Relaxed structures from a DFT study of SiMe3(OMe) adsorbed on a free monolayer of MoS2

They can include metastable forms and reference structures, such as a clean host or a free molecule. Learned potentials proposed many of the starting structures, and made any amorphous part.

A slab (C4H12Mo16OS32Si), relaxed in r2SCAN+rVV10 with the first atom held:
66
Lattice="12.6927 0 0 -6.3464 10.9922 0 0 0 24" pbc="T T F"
S 1.587 0.916 5
S 4.762 0.915 4.998
S 7.936 0.916 5
S 11.108 0.916 5.002
S 0.002 3.664 5.002
S 3.175 3.665 4.998
S 6.349 3.664 4.998
S 9.522 3.664 5.001
S -1.584 6.411 5
S 1.589 6.411 5.001
S 4.762 6.413 4.998
S 7.935 6.412 4.999
S -3.172 9.161 5
S 0.002 9.16 5
S 3.176 9.161 5
S 6.348 9.161 5.001
Mo 0.002 1.832 6.557
Mo 3.176 1.832 6.553
Mo 6.348 1.832 6.553
Mo 9.521 1.832 6.557
Mo -1.584 4.58 6.557
Mo 1.591 4.579 6.556
Mo 4.762 4.581 6.554
Mo 7.934 4.58 6.555
Mo -3.17 7.329 6.554
Mo 0.002 7.328 6.555
Mo 3.176 7.329 6.555
Mo 6.348 7.329 6.554
Mo -4.758 10.076 6.556
Mo -1.584 10.076 6.555
Mo 1.589 10.076 6.555
Mo 4.762 10.077 6.556
S 1.59 0.917 8.112
S 4.762 0.917 8.11
S 7.933 0.916 8.111
S 11.108 0.916 8.112
S 0.003 3.664 8.112
S 3.181 3.662 8.108
S 6.345 3.662 8.108
S 9.52 3.665 8.112
S -1.584 6.413 8.111
S 1.589 6.413 8.109
S 4.761 6.412 8.109
S 7.936 6.413 8.108
S -3.171 9.16 8.111
S 0.002 9.16 8.111
S 3.175 9.162 8.111
S 6.348 9.159 8.112
H 1.74 4.614 10.515
H 3.031 7.375 10.61
H 6.828 4.842 10.7
H 6.136 6.466 10.862
O 4.828 4.864 11.113
C 6.11 5.444 11.26
H 2.345 3.296 11.522
C 2.09 4.359 11.517
C 3.232 7.209 11.671
Si 3.545 5.401 12.019
H 4.084 7.834 11.951
H 1.253 4.507 12.206
H 2.365 7.571 12.231
H 6.428 5.468 12.308
C 3.921 5.17 13.834
H 4.155 4.126 14.059
H 4.764 5.781 14.163
H 3.059 5.455 14.444

A slab (C4H12Mo16OS32Si), relaxed in r2SCAN+rVV10 with the first atom held:
66
Lattice="12.6927 0 0 -6.3464 10.9922 0 0 0 24" pbc="T T F"
S 1.587 0.916 5
S 4.759 0.916 5.002
S 7.931 0.915 5.002
S 11.105 0.915 5
S 0.001 3.663 5.002
S 3.172 3.663 5
S 6.347 3.663 5
S 9.519 3.664 5.001
S -1.586 6.411 5.002
S 1.586 6.411 5.004
S 4.759 6.413 5.001
S 7.932 6.412 5.001
S -3.172 9.16 5.001
S -0.001 9.16 5.004
S 3.172 9.16 5.003
S 6.346 9.16 5.002
Mo 0 1.831 6.555
Mo 3.173 1.833 6.558
Mo 6.346 1.832 6.557
Mo 9.518 1.832 6.556
Mo -1.586 4.579 6.556
Mo 1.588 4.578 6.559
Mo 4.759 4.58 6.554
Mo 7.933 4.58 6.556
Mo -3.173 7.326 6.555
Mo -0.001 7.328 6.558
Mo 3.173 7.328 6.558
Mo 6.346 7.328 6.557
Mo -4.76 10.076 6.555
Mo -1.587 10.077 6.559
Mo 1.586 10.076 6.559
Mo 4.759 10.076 6.558
S 1.586 0.917 8.109
S 4.759 0.918 8.114
S 7.932 0.917 8.113
S 11.104 0.917 8.111
S -0.001 3.66 8.113
S 3.178 3.664 8.112
S 6.345 3.664 8.111
S 9.519 3.663 8.112
S -1.587 6.41 8.113
S 1.586 6.412 8.113
S 4.76 6.41 8.113
S 7.933 6.411 8.112
S -3.174 9.157 8.11
S -0.001 9.16 8.114
S 3.173 9.16 8.114
S 6.347 9.161 8.114
H 1.833 4.645 10.539
H -3.383 10.806 10.527
H -0.04 0.343 10.676
O 2.078 2.687 11.062
C 1.524 3.96 11.331
H 0.428 3.935 11.351
C 3.049 0.105 11.576
H 4.059 0.491 11.733
C 0.046 0.73 11.694
H -0.711 1.51 11.815
Si 1.767 1.373 12.024
H -3.412 10.193 12.179
H 1.883 4.357 12.287
H 6.136 10.909 12.379
C 1.917 1.865 13.821
H 2.891 2.314 14.03
H 1.146 2.581 14.116
H 1.81 0.99 14.466
